Relaxed point defects in Ba2PdO3 (Immm)

Each is one defect in a periodic cell, named by the atoms that it adds and removes. Nearby atoms may have rearranged, and its site needn't be the most stable one. Unless it was free, the lattice is the bulk crystal's, which may come from another functional.

One O vacancy (Ba30O44Pd15), relaxed in r2SCAN:
89
Lattice="0 12.3046 0 -9.6176 -6.1523 6.6565 19.2352 0 0" pbc="T T T"
Pd 3.872 0 0
Pd 7.716 0 0
Pd 11.541 0 0
Pd 15.367 0 0
Pd 19.21 0 0
O 3.863 2.048 0
O 19.22 2.048 0
O 7.74 2.055 0
O 11.541 2.088 0
O 15.342 2.055 0
Pd 0.004 4.096 0
Pd 3.843 4.096 0
Pd 7.699 4.109 0
Pd 15.383 4.109 0
Pd 11.541 4.322 0
O 0.035 6.152 0
O 3.812 6.152 0
O 7.578 6.152 0
O 15.505 6.152 0
Pd 11.541 7.982 0
Pd 0.004 8.209 0
Pd 3.843 8.209 0
Pd 7.699 8.196 0
Pd 15.383 8.196 0
O 7.74 10.25 0
O 11.541 10.217 0
O 15.342 10.25 0
O 3.863 10.257 0
O 19.22 10.257 0
Ba 1.924 2.033 1.934
Ba -1.946 2.057 1.929
Ba 5.793 2.057 1.929
Ba 9.649 2.077 1.92
Ba 13.433 2.077 1.92
Ba -1.881 6.152 1.947
Ba 1.924 6.152 1.941
Ba 5.728 6.152 1.947
Ba -1.946 10.247 1.929
Ba 5.793 10.247 1.929
Ba 9.649 10.228 1.92
Ba 13.433 10.228 1.92
Ba 1.924 10.271 1.934
Ba 9.549 6.152 1.99
Ba 13.533 6.152 1.99
O -0.03 0 2.052
O 3.878 0 2.052
O 7.719 0 2.055
O 11.541 0 2.064
O 15.363 0 2.055
O 0.008 4.089 2.059
O 3.839 4.089 2.059
O 7.688 4.102 2.06
O 15.395 4.102 2.06
O 11.541 4.268 2.07
O 11.541 8.036 2.07
O 0.008 8.216 2.059
O 3.839 8.216 2.059
O 7.688 8.203 2.06
O 15.395 8.203 2.06
O -5.778 -2.063 4.597
O -1.93 -2.05 4.596
O 5.777 -2.05 4.596
O 9.625 -2.063 4.597
O 1.924 -1.884 4.587
O 1.924 1.884 4.587
O -5.778 2.063 4.597
O -1.93 2.05 4.596
O 5.777 2.05 4.596
O 9.625 2.063 4.597
O -5.74 6.152 4.604
O -1.898 6.152 4.602
O 1.924 6.152 4.592
O 5.745 6.152 4.602
O 9.587 6.152 4.604
Ba -3.825 -4.095 4.728
Ba 0.031 -4.076 4.736
Ba 3.816 -4.076 4.736
Ba 7.672 -4.095 4.728
Ba 11.541 -4.119 4.723
Ba -3.89 0 4.709
Ba -0.068 0 4.667
Ba 3.915 0 4.667
Ba 7.737 0 4.709
Ba 11.541 0 4.715
Ba -3.825 4.095 4.728
Ba 0.031 4.076 4.736
Ba 3.816 4.076 4.736
Ba 7.672 4.095 4.728
Ba 11.541 4.119 4.723
